Relaxed structures: P-6m2 MoP(0001) on Fd-3m MgAl2O4(111)

6 cells of MoP(0001) on 2 of MgAl2O4(111), with [10-10] along [1-10]; the film is strained by +1.9% and +1.9% in the plane and −1.1% along its normal. The learned potential PET-MAD placed the film on the substrate, for up to three pairs of terminations. DFT then relaxed up to 6 Å on each side of the interface, with the rest of the substrate held and the rest of the film rigid, and the same atoms of each slab alone.

The interface (32 Al, 16 Mg, 24 Mo, 64 O and 24 P atoms), relaxed in r2SCAN+rVV10:
160
Lattice="-2.8502 4.9368 0 -8.5507 -4.9368 0 0 0 44.8" pbc="T T F"
Al -5.713 3.282 7.114
Mg -5.799 -3.348 7.493
Mg -2.748 1.707 7.568
O -4.177 -2.411 7.915
O -2.879 -0.136 7.896
O -4.407 2.514 7.902
O -9.865 -2.407 8.239
O -7.181 -2.414 8.194
O -8.531 -0.075 8.197
O -5.688 0.008 8.23
O -2.866 4.926 8.223
Al -8.509 -3.26 9.094
Al -9.927 -0.804 9.094
Al -7.168 -0.848 9.064
Al -4.369 -0.79 9.201
Al -1.313 -0.759 9.227
Al -5.72 1.55 9.203
O -2.849 -1.643 9.989
O -8.523 -1.63 10.173
O -7.317 -4.224 10.322
O -5.647 -1.461 10.334
O -1.308 0.702 10.328
O -6.938 0.78 10.336
O -4.382 0.762 10.273
O -2.896 3.453 10.329
Mg -5.743 -3.316 10.903
Mg -2.808 1.669 10.952
Al -8.542 -4.932 11.504
Al -5.72 -0.011 11.525
Mg -2.849 -1.645 12.017
Mg -8.552 -1.647 12.065
O -8.551 -3.468 12.746
O -10.129 -0.734 12.746
O -6.972 -0.734 12.746
O -4.429 -0.734 12.746
O -1.272 -0.734 12.746
O -5.7 1.469 12.746
O -5.7 -3.291 12.871
O -2.85 1.646 12.871
Al -7.126 -4.114 13.847
Al -5.7 -1.646 13.847
Al -7.126 0.823 13.847
Al -4.275 0.823 13.847
Al -1.425 0.823 13.847
Al -2.85 3.291 13.847
O -5.7 0 14.823
O 0 0 14.823
O -6.972 -2.557 14.948
O -4.429 -2.557 14.948
O -8.551 0.177 14.948
O -2.85 0.177 14.948
O -4.122 2.38 14.948
O -1.578 2.38 14.948
Mg -8.551 -1.646 15.593
Mg -2.85 -1.646 15.593
Al -5.7 -3.291 16.175
Al -2.85 1.646 16.175
Mg -5.7 0 16.756
Mg 0 0 16.756
O -6.972 -4.026 17.401
O -5.701 -1.823 17.401
O -7.279 0.911 17.401
O -4.122 0.911 17.401
O -1.578 0.911 17.401
O -2.85 3.114 17.401
O -8.551 -1.646 17.526
O -2.85 -1.646 17.526
Al -7.126 -2.468 18.502
Al -4.275 -2.468 18.502
Al -8.551 0 18.502
Al -2.85 0 18.502
Al -4.275 2.468 18.502
Al -1.425 2.468 18.502
O -5.7 -3.291 19.478
O -2.85 1.646 19.478
O -8.551 -3.114 19.603
O -9.823 -0.911 19.603
O -7.279 -0.911 19.603
O -4.122 -0.911 19.603
O -1.578 -0.911 19.603
O -5.7 1.822 19.603
Mg -5.705 -0.005 20.179
Mg 0.001 0 20.33
Al -8.588 -1.667 20.846
Al -2.818 -1.624 20.786
Mg -8.581 1.614 21.369
Mg -2.831 1.664 21.389
O -4.136 -2.381 21.982
O -4.414 2.579 22.042
O -7.295 -2.431 22.092
O -8.583 -0.192 22.069
O -2.81 -0.161 22.051
O -5.713 -0.037 22.111
O -9.844 -2.394 22.161
O -2.854 4.93 22.336
Al -4.247 -0.847 23.019
Al -5.685 1.691 23.013
Al -7.196 -0.852 23.082
Al -8.516 -3.31 23.338
Al -10.014 -0.88 23.345
Al -1.439 -0.789 23.317
O -2.928 -1.644 24.119
O -4.399 0.684 24.065
O -6.917 0.804 24.093
O -8.512 -1.641 24.211
O -5.785 -1.463 24.193
O -10.019 0.638 24.406
O -1.23 0.835 24.433
O -3.001 3.432 24.41
Mg -2.896 1.609 24.637
Mg -8.483 1.655 24.604
Al -5.668 0.059 25.141
Mo -9.597 0.073 26.634
Mo -0.868 1.335 26.644
Mo -3.643 3.381 26.694
Mo -6.413 -1.719 26.829
Mo -3.655 -0.137 26.838
Mo -6.587 1.715 26.852
P -10.284 -1.752 28.028
P -7.605 -0.03 28.078
P -4.582 1.65 28.13
P -7.574 -3.318 28.166
P -4.661 -1.647 28.325
P -1.773 -0.083 28.257
Mo -9.415 -3.331 29.794
Mo -6.612 -1.673 29.816
Mo -9.435 -0.063 29.774
Mo -3.691 0.009 29.837
Mo -6.549 1.595 29.819
Mo -3.644 3.24 29.804
P -7.508 -3.339 31.367
P -10.341 -1.681 31.374
P -4.661 -1.687 31.358
P -7.526 -0.035 31.353
P -1.793 -0.047 31.382
P -4.658 1.627 31.37
Mo -9.407 -3.329 32.94
Mo -6.557 -1.683 32.94
Mo -9.407 -0.037 32.94
Mo -3.707 -0.037 32.94
Mo -6.557 1.608 32.94
Mo -3.707 3.254 32.94
P -7.508 -3.329 34.514
P -10.358 -1.683 34.514
P -4.657 -1.683 34.514
P -7.508 -0.037 34.514
P -1.807 -0.037 34.514
P -4.657 1.608 34.514
Mo -9.408 -3.334 36.093
Mo -6.558 -1.688 36.093
Mo -9.408 -0.043 36.093
Mo -3.708 -0.043 36.093
Mo -6.558 1.603 36.093
Mo -3.708 3.248 36.093
P -7.509 -3.336 37.641
P -10.359 -1.691 37.641
P -4.659 -1.691 37.641
P -7.509 -0.045 37.641
P -1.808 -0.045 37.641
P -4.659 1.6 37.641

The strained slab of P-6m2 MoP(0001) alone (24 Mo and 24 P atoms), relaxed in r2SCAN+rVV10:
48
Lattice="-2.8502 4.9368 0 -8.5507 -4.9368 0 0 0 24" pbc="T T F"
Mo -9.412 -3.37 6.589
Mo -6.562 -1.725 6.589
Mo -9.412 -0.079 6.589
Mo -3.712 -0.079 6.589
Mo -6.562 1.567 6.589
Mo -3.711 3.212 6.589
P -7.511 -3.371 7.954
P -10.361 -1.726 7.954
P -4.661 -1.726 7.954
P -7.511 -0.08 7.954
P -1.811 -0.08 7.954
P -4.661 1.565 7.954
Mo -9.414 -3.366 9.618
Mo -6.564 -1.721 9.618
Mo -9.414 -0.075 9.618
Mo -3.714 -0.075 9.618
Mo -6.564 1.571 9.618
Mo -3.714 3.216 9.618
P -7.514 -3.366 11.172
P -10.364 -1.72 11.172
P -4.664 -1.72 11.172
P -7.514 -0.075 11.172
P -1.814 -0.075 11.172
P -4.664 1.571 11.172
Mo -9.414 -3.366 12.751
Mo -6.564 -1.721 12.751
Mo -9.414 -0.075 12.751
Mo -3.714 -0.075 12.751
Mo -6.564 1.57 12.751
Mo -3.714 3.216 12.751
P -7.514 -3.366 14.325
P -10.365 -1.721 14.325
P -4.664 -1.721 14.325
P -7.514 -0.075 14.325
P -1.814 -0.075 14.325
P -4.664 1.571 14.325
Mo -9.415 -3.372 15.904
Mo -6.565 -1.726 15.904
Mo -9.415 -0.081 15.904
Mo -3.715 -0.081 15.904
Mo -6.565 1.565 15.904
Mo -3.715 3.211 15.904
P -7.516 -3.374 17.452
P -10.366 -1.728 17.452
P -4.665 -1.729 17.452
P -7.516 -0.083 17.452
P -1.815 -0.083 17.452
P -4.665 1.563 17.452

The interface (32 Al, 16 Mg, 24 Mo, 64 O and 24 P atoms), relaxed in r2SCAN+rVV10:
160
Lattice="-2.8502 4.9368 0 -8.5507 -4.9368 0 0 0 44.8" pbc="T T F"
Al -5.713 3.282 6.77
Mg -5.799 -3.348 7.149
Mg -2.748 1.707 7.224
O -4.177 -2.411 7.571
O -2.879 -0.136 7.552
O -4.407 2.514 7.559
O -9.865 -2.407 7.895
O -7.181 -2.414 7.85
O -8.531 -0.075 7.853
O -5.688 0.008 7.886
O -2.866 4.926 7.879
Al -9.927 -0.804 8.75
Al -7.168 -0.848 8.72
Al -8.509 -3.26 8.75
Al -4.369 -0.79 8.857
Al -1.313 -0.759 8.883
Al -5.72 1.55 8.859
O -2.849 -1.643 9.645
O -8.523 -1.63 9.829
O -4.382 0.762 9.929
O -7.317 -4.224 9.978
O -5.647 -1.461 9.99
O -1.308 0.702 9.985
O -6.938 0.78 9.992
O -2.896 3.453 9.985
Mg -5.743 -3.316 10.559
Mg -2.808 1.669 10.608
Al -8.542 -4.932 11.16
Al -5.72 -0.011 11.181
Mg -8.552 -1.647 11.722
Mg -2.849 -1.645 11.673
O -8.551 -3.468 12.402
O -10.129 -0.734 12.402
O -6.972 -0.734 12.402
O -4.429 -0.734 12.402
O -1.272 -0.734 12.402
O -5.7 1.469 12.402
O -5.7 -3.291 12.528
O -2.85 1.646 12.528
Al -7.126 -4.114 13.504
Al -5.7 -1.646 13.504
Al -7.126 0.823 13.504
Al -4.275 0.823 13.504
Al -1.425 0.823 13.504
Al -2.85 3.291 13.504
O -5.7 0 14.479
O 0 0 14.479
O -6.972 -2.557 14.605
O -4.429 -2.557 14.605
O -8.551 0.177 14.605
O -2.85 0.177 14.605
O -4.122 2.38 14.605
O -1.578 2.38 14.605
Mg -8.551 -1.646 15.249
Mg -2.85 -1.646 15.249
Al -5.7 -3.291 15.831
Al -2.85 1.646 15.831
Mg -5.7 0 16.413
Mg 0 0 16.413
O -6.972 -4.026 17.057
O -5.701 -1.823 17.057
O -7.279 0.911 17.057
O -4.122 0.911 17.057
O -1.578 0.911 17.057
O -2.85 3.114 17.057
O -8.551 -1.646 17.182
O -2.85 -1.646 17.182
Al -7.126 -2.468 18.158
Al -4.275 -2.468 18.158
Al -8.551 0 18.158
Al -2.85 0 18.158
Al -4.275 2.468 18.158
Al -1.425 2.468 18.158
O -5.7 -3.291 19.134
O -2.85 1.646 19.134
O -8.551 -3.114 19.259
O -9.823 -0.911 19.259
O -7.279 -0.911 19.259
O -4.122 -0.911 19.259
O -1.578 -0.911 19.259
O -5.7 1.822 19.259
Mg -5.701 0 19.928
Mg 0 0 19.925
Al -8.563 -1.653 20.493
Al -2.838 -1.637 20.471
Mg -5.73 -3.307 21.059
Mg -2.821 1.663 21.087
O -9.798 -2.364 21.718
O -7.268 -2.363 21.706
O -4.146 -2.392 21.704
O -8.53 -0.174 21.705
O -2.871 -0.181 21.694
O -4.443 2.542 21.694
O -0.009 -0.004 21.844
O -5.699 0.002 21.902
Al -7.181 -0.853 22.782
Al -4.222 -0.843 22.783
Al -5.692 1.703 22.782
Al -8.56 -3.316 22.901
Al -10.005 -0.82 22.902
Al -1.406 -0.809 22.897
O -2.873 -1.658 23.772
O -8.528 -1.631 23.8
O -10.059 0.773 23.806
O -1.351 0.768 23.828
O -2.865 3.382 23.826
O -5.692 -1.488 23.96
O -4.404 0.749 23.962
O -6.986 0.756 23.959
Mg -5.744 -3.313 24.524
Mg -2.812 1.668 24.542
Al -5.697 0.005 24.865
P -5.694 -3.271 27.112
P -8.562 -1.619 27.092
P -2.883 -1.642 27.103
P -0.029 0.026 27.088
P -2.899 1.659 27.116
P -5.712 0.006 27.18
Mo -7.626 -3.281 28.625
Mo -10.465 -1.619 28.612
Mo -1.912 0 28.627
Mo -4.754 -1.646 28.684
Mo -7.641 0.011 28.665
Mo -4.774 1.683 28.671
P -8.575 -1.643 30.239
P -0.016 0.01 30.232
P -2.857 1.662 30.241
P -5.731 -3.283 30.254
P -2.862 -1.624 30.261
P -5.721 0.012 30.255
Mo -7.629 -3.278 31.801
Mo -4.771 -1.632 31.808
Mo -7.627 0.009 31.804
Mo -1.914 0.019 31.802
Mo -4.765 1.665 31.806
Mo -1.918 3.31 31.798
P -5.721 -3.275 33.381
P -8.571 -1.63 33.381
P -2.871 -1.63 33.381
P -5.721 0.016 33.381
P -0.021 0.016 33.381
P -2.871 1.662 33.381
Mo -7.621 -3.275 34.943
Mo -4.77 -1.63 34.943
Mo -7.621 0.016 34.943
Mo -1.92 0.016 34.943
Mo -4.77 1.662 34.943
Mo -1.92 3.307 34.943
P -5.72 -3.274 36.595
P -8.57 -1.629 36.595
P -2.87 -1.629 36.595
P -5.72 0.017 36.595
P -0.019 0.017 36.595
P -2.87 1.663 36.595
Mo -7.619 -3.275 37.995
Mo -4.769 -1.629 37.995
Mo -7.619 0.017 37.995
Mo -1.919 0.017 37.995
Mo -4.769 1.662 37.995
Mo -1.919 3.308 37.995

The strained slab of P-6m2 MoP(0001) alone (24 Mo and 24 P atoms), relaxed in r2SCAN+rVV10:
48
Lattice="-2.8502 4.9368 0 -8.5507 -4.9368 0 0 0 24" pbc="T T F"
P -5.72 -3.276 6.574
P -8.57 -1.63 6.574
P -2.869 -1.63 6.574
P -5.719 0.015 6.574
P -0.019 0.015 6.574
P -2.869 1.661 6.574
Mo -7.621 -3.273 8.095
Mo -4.771 -1.627 8.095
Mo -7.621 0.018 8.095
Mo -1.921 0.018 8.095
Mo -4.771 1.664 8.095
Mo -1.921 3.309 8.095
P -5.721 -3.274 9.712
P -8.571 -1.628 9.712
P -2.87 -1.628 9.712
P -5.72 0.017 9.712
P -0.02 0.017 9.712
P -2.87 1.663 9.712
Mo -7.623 -3.271 11.261
Mo -4.772 -1.625 11.261
Mo -7.623 0.02 11.261
Mo -1.922 0.02 11.262
Mo -4.772 1.666 11.261
Mo -1.922 3.312 11.261
P -5.723 -3.27 12.838
P -8.573 -1.625 12.838
P -2.873 -1.625 12.838
P -5.723 0.021 12.838
P -0.022 0.021 12.838
P -2.873 1.666 12.838
Mo -7.622 -3.27 14.401
Mo -4.772 -1.625 14.401
Mo -7.622 0.021 14.401
Mo -1.922 0.021 14.401
Mo -4.772 1.667 14.401
Mo -1.922 3.312 14.401
P -5.721 -3.269 16.052
P -8.572 -1.624 16.052
P -2.871 -1.624 16.052
P -5.721 0.022 16.052
P -0.021 0.022 16.052
P -2.871 1.667 16.052
Mo -7.621 -3.27 17.452
Mo -4.77 -1.624 17.452
Mo -7.621 0.022 17.452
Mo -1.92 0.022 17.452
Mo -4.77 1.667 17.452
Mo -1.92 3.313 17.452
